Relaxed structures from a DFT study of the reaction Ru(cymene)(tmm)* → Ru(CH2C(CH)CH2)(cymene)* + H* on Ru(0001) precovered with 10.1 H per nm²

They can include metastable forms and reference structures, such as a clean host or a free molecule. Learned potentials proposed many of the starting structures, and made any amorphous part.

A slab (H16Ru100), relaxed in rev-vdW-DF2 with the first 50 atoms held:
116
Lattice="13.5531 0 0 -6.7765 11.7373 0 0 0 27.5" pbc="T T F"
Ru 0 1.565 6
Ru 2.711 1.565 6
Ru 5.421 1.565 6
Ru 8.132 1.565 6
Ru 10.842 1.565 6
Ru -1.355 3.912 6
Ru 1.355 3.912 6
Ru 4.066 3.912 6
Ru 6.777 3.912 6
Ru 9.487 3.912 6
Ru -2.711 6.26 6
Ru 0 6.26 6
Ru 2.711 6.26 6
Ru 5.421 6.26 6
Ru 8.132 6.26 6
Ru -4.066 8.607 6
Ru -1.355 8.607 6
Ru 1.355 8.607 6
Ru 4.066 8.607 6
Ru 6.776 8.607 6
Ru -5.421 10.955 6
Ru -2.711 10.955 6
Ru 0 10.955 6
Ru 2.711 10.955 6
Ru 5.421 10.955 6
Ru 1.355 0.782 8.138
Ru 4.066 0.782 8.138
Ru 6.777 0.782 8.138
Ru 9.487 0.782 8.138
Ru 12.198 0.782 8.138
Ru 0 3.13 8.138
Ru 2.711 3.13 8.138
Ru 5.421 3.13 8.138
Ru 8.132 3.13 8.138
Ru 10.843 3.13 8.138
Ru -1.355 5.477 8.138
Ru 1.355 5.477 8.138
Ru 4.066 5.477 8.138
Ru 6.777 5.477 8.138
Ru 9.487 5.477 8.138
Ru -2.711 7.825 8.138
Ru 0 7.825 8.138
Ru 2.711 7.825 8.138
Ru 5.421 7.825 8.138
Ru 8.132 7.825 8.138
Ru -4.066 10.172 8.138
Ru -1.355 10.172 8.138
Ru 1.355 10.172 8.138
Ru 4.066 10.172 8.138
Ru 6.777 10.172 8.138
Ru 0.001 1.565 10.266
Ru 2.711 1.564 10.268
Ru 5.422 1.562 10.268
Ru 8.132 1.565 10.269
Ru 10.843 1.563 10.261
Ru -1.354 3.916 10.266
Ru 1.356 3.915 10.263
Ru 4.065 3.915 10.257
Ru 6.778 3.915 10.257
Ru 9.49 3.91 10.253
Ru -2.712 6.259 10.262
Ru 0.006 6.254 10.257
Ru 2.718 6.263 10.26
Ru 5.421 6.259 10.27
Ru 8.13 6.259 10.257
Ru -4.064 8.606 10.27
Ru -1.352 8.606 10.265
Ru 1.357 8.603 10.264
Ru 4.067 8.601 10.26
Ru 6.776 8.606 10.258
Ru -5.42 10.955 10.27
Ru -2.709 10.953 10.271
Ru 0.005 10.953 10.269
Ru 2.716 10.952 10.266
Ru 5.42 10.954 10.263
Ru 1.38 5.501 12.342
Ru 4.066 5.487 12.323
Ru 6.769 5.482 12.325
Ru 0.01 7.805 12.341
Ru 2.719 7.824 12.323
Ru 5.412 7.819 12.323
Ru 4.071 10.13 12.345
Ru 1.365 0.78 12.392
Ru 4.069 0.783 12.391
Ru 6.776 0.78 12.391
Ru 9.482 0.76 12.394
Ru 12.199 0.76 12.389
Ru 0.017 3.142 12.391
Ru 10.828 3.137 12.386
Ru 2.725 3.159 12.361
Ru 5.424 3.167 12.36
Ru 8.116 3.162 12.362
Ru -1.341 5.517 12.367
Ru 9.47 5.485 12.361
Ru -2.686 7.812 12.366
Ru 8.1 7.805 12.363
Ru -1.351 10.149 12.396
Ru 1.381 10.14 12.366
Ru 6.759 10.144 12.361
Ru -4.069 10.168 12.393
H 2.708 0.002 13.44
H -1.359 2.354 13.405
H 1.357 2.377 13.423
H 4.075 2.411 13.42
H 6.775 2.407 13.421
H 9.482 2.37 13.411
H 0.019 4.735 13.416
H 10.825 4.707 13.405
H 9.454 7.003 13.418
H 0.031 9.347 13.424
H -2.699 9.371 13.433
H 8.086 9.353 13.423
H -1.351 11.736 13.43
H 1.373 11.724 13.427
H 4.064 11.714 13.42
H 6.756 11.723 13.421
